Relaxed point defects in HgZn3O4 (Pmn21)

Each is one defect in a periodic cell, named by the atoms that it adds and removes. Nearby atoms may have rearranged, and its site needn't be the most stable one. Unless it was free, the lattice is the bulk crystal's, which may come from another functional.

Ag in place of one Zn atom (AgHg8O32Zn23, charge -1), relaxed in r2SCAN:
64
Lattice="6.6775 5.7771 -5.4115 6.6775 -5.7771 -5.4115 -6.6775 5.7771 -5.4115" pbc="T T T"
O 8.178 3.721 -14.288
Hg 3.396 4.874 -13.567
Zn 6.615 4.614 -13.517
O 1.861 2.043 -11.665
O 8.52 2.038 -11.586
O 4.902 2.062 -11.61
O 6.683 4.575 -11.557
O 1.819 7.802 -11.552
O 3.362 4.894 -11.271
Zn 3.384 1.043 -10.914
Zn 1.698 3.865 -10.902
Hg 6.697 0.963 -10.797
Zn 10.049 1.053 -10.836
Zn 8.365 3.846 -10.828
Zn 4.997 3.858 -10.815
Hg 0.009 6.695 -10.765
Zn 3.334 6.806 -10.782
Zn 1.66 9.627 -10.834
Hg 0.129 1.038 -10.721
O 3.661 1.145 -9.008
O 1.487 3.854 -8.979
O 8.192 -1.964 -8.857
O 9.912 1.227 -8.881
O -1.525 3.756 -8.882
O 5.187 3.823 -8.864
O 8.151 3.779 -8.873
O -1.56 9.434 -8.921
O 5.116 -2.003 -8.844
O 3.358 6.932 -8.828
O -0.474 0.669 -8.592
O 6.714 0.907 -8.52
O 0.017 6.662 -8.49
Ag 1.575 1.574 -8.289
Zn 6.645 -1.021 -8.128
Hg 3.262 -0.85 -8.104
Zn -1.805 1.982 -8.098
Zn 5.118 2.008 -8.115
Zn 8.299 1.978 -8.092
Zn 0.002 4.709 -8.099
Hg 3.252 4.719 -8.082
Zn 6.677 4.84 -8.103
Zn -1.656 7.66 -8.136
Zn 1.691 7.687 -8.128
O 4.896 -3.769 -6.165
O 6.666 -1.182 -6.17
O 4.896 2.03 -6.17
O -1.866 2.06 -6.144
O -0.018 4.595 -6.133
O 6.69 4.638 -6.15
O 1.863 2.048 -6
O 3.356 -0.912 -5.799
O -3.358 4.873 -5.835
O 3.354 4.896 -5.803
Hg 0.012 0.976 -5.516
Zn 5.023 3.867 -5.454
Zn 5.008 -1.958 -5.436
Zn 3.384 1.03 -5.406
Zn -1.699 3.864 -5.378
Zn 1.682 3.87 -5.405
O 3.346 1.154 -3.433
O 0.002 0.956 -3.164
Zn 1.658 1.967 -2.807
Hg 3.318 -0.969 -2.698
Zn -1.655 1.944 -2.71

Ag in place of one Zn atom (AgHg8O32Zn23, charge +1, atomic moments summing to 1.9 μB), relaxed in r2SCAN:
64
Lattice="6.6775 5.7771 -5.4115 6.6775 -5.7771 -5.4115 -6.6775 5.7771 -5.4115" pbc="T T T"
O 5.147 3.796 -14.306
O 8.207 3.794 -14.31
Zn 6.679 4.73 -13.528
Hg 3.317 4.833 -13.493
O 1.817 1.986 -11.611
O 4.82 2.054 -11.589
O 8.535 2.054 -11.588
O 6.677 4.573 -11.565
O 1.816 7.797 -11.577
O 3.327 4.881 -11.21
Zn 1.677 3.81 -10.928
Zn 1.678 9.619 -10.859
Hg -0.006 0.938 -10.804
Zn 3.335 1.021 -10.839
Zn 10.017 1.016 -10.839
Hg 6.676 1.087 -10.807
Zn 4.992 3.861 -10.822
Zn 8.363 3.861 -10.823
Hg 0.003 6.692 -10.811
Zn 3.337 6.822 -10.837
O -1.587 3.601 -9.013
O 1.559 3.632 -8.979
O 5.156 -2.046 -8.863
O 8.202 -2.047 -8.857
O 3.358 1.188 -8.871
O 9.987 1.17 -8.871
O 5.155 3.761 -8.866
O 8.203 3.762 -8.867
O 3.333 6.949 -8.87
O 0.002 0.884 -8.507
O 6.674 0.913 -8.51
O 0.003 6.889 -8.509
Zn 6.679 -1.022 -8.171
Hg 3.359 -0.935 -8.103
Zn -1.682 1.852 -8.138
Zn 1.676 1.871 -8.129
Zn 5.026 1.946 -8.117
Zn 8.325 1.944 -8.122
Zn 6.679 4.74 -8.119
Hg -3.295 4.81 -8.127
Ag -0.041 4.767 -8.116
Hg 3.301 4.816 -8.127
Zn -1.716 7.789 -8.131
Zn 1.719 7.788 -8.129
O 4.855 -3.803 -6.216
O 6.674 -1.188 -6.185
O -1.826 2.044 -6.192
O 1.828 2.044 -6.183
O 4.864 2.02 -6.16
O 6.679 4.589 -6.16
O 0.007 4.662 -5.938
O 3.344 -0.892 -5.815
O -3.333 4.869 -5.846
O 3.34 4.865 -5.847
Zn 4.985 -1.973 -5.549
Hg 0.002 0.946 -5.428
Zn 3.341 1.043 -5.422
Zn -1.696 3.841 -5.401
Zn 1.707 3.842 -5.394
Zn 5.004 3.842 -5.444
O 3.344 1.169 -3.452
O 0.004 0.882 -3.148
Zn -1.647 1.898 -2.754
Zn 1.649 1.902 -2.738

Ag in place of one Zn atom (AgHg8O32Zn23, atomic moments summing to 0.9 μB), relaxed in r2SCAN:
64
Lattice="6.6775 5.7771 -5.4115 6.6775 -5.7771 -5.4115 -6.6775 5.7771 -5.4115" pbc="T T T"
O 8.173 3.766 -14.279
Zn 6.616 4.673 -13.497
O 1.853 2.027 -11.62
O 8.509 2.047 -11.587
O 4.904 2.058 -11.605
O 1.816 7.809 -11.563
O 6.685 4.597 -11.544
O 3.351 4.886 -11.256
Zn 3.398 1.054 -10.893
Zn 1.691 3.86 -10.901
Hg 6.706 0.943 -10.813
Hg 0.044 0.992 -10.8
Zn 10.016 1.034 -10.845
Zn 5.003 3.859 -10.818
Zn 8.364 3.852 -10.824
Hg 0.013 6.689 -10.783
Zn 3.321 6.805 -10.789
Zn 1.664 9.623 -10.83
O 1.477 3.771 -8.97
O 5.137 -2.011 -8.856
O 8.188 -2.008 -8.897
O 3.617 1.2 -8.942
O 9.941 1.203 -8.883
O -1.54 3.778 -8.881
O 5.175 3.819 -8.864
O 8.172 3.779 -8.867
O -1.541 9.487 -8.9
O 3.339 6.943 -8.831
O -0.341 0.799 -8.517
O 6.714 0.902 -8.527
O 0.02 6.663 -8.504
Ag 1.631 1.554 -8.361
Zn 6.673 -1.029 -8.141
Hg 3.319 -0.92 -8.103
Hg 10.027 -0.927 -8.139
Zn -1.813 2.01 -8.092
Zn 5.151 2.022 -8.088
Zn 8.318 1.969 -8.108
Zn 0.003 4.714 -8.117
Hg -3.363 4.838 -8.085
Hg 3.252 4.754 -8.106
Zn 6.679 4.813 -8.112
Zn -1.643 7.689 -8.14
Zn 1.672 7.716 -8.127
O 4.867 -3.765 -6.162
O 6.667 -1.196 -6.18
O 4.891 2.03 -6.153
O -0.006 4.579 -6.153
O 1.85 1.994 -6.11
O -1.873 2.056 -6.139
O 6.682 4.625 -6.146
O 3.352 -0.904 -5.82
O -3.352 4.89 -5.795
O 3.339 4.876 -5.821
Zn 5 -1.948 -5.43
Hg -0.016 0.985 -5.449
Zn 3.374 1.03 -5.404
Zn 1.684 3.819 -5.449
Zn -1.686 3.862 -5.399
Zn 5.005 3.859 -5.438
O 3.349 1.182 -3.438
O -0.001 0.945 -3.127
Zn 1.66 1.952 -2.766
Zn -1.667 1.937 -2.711
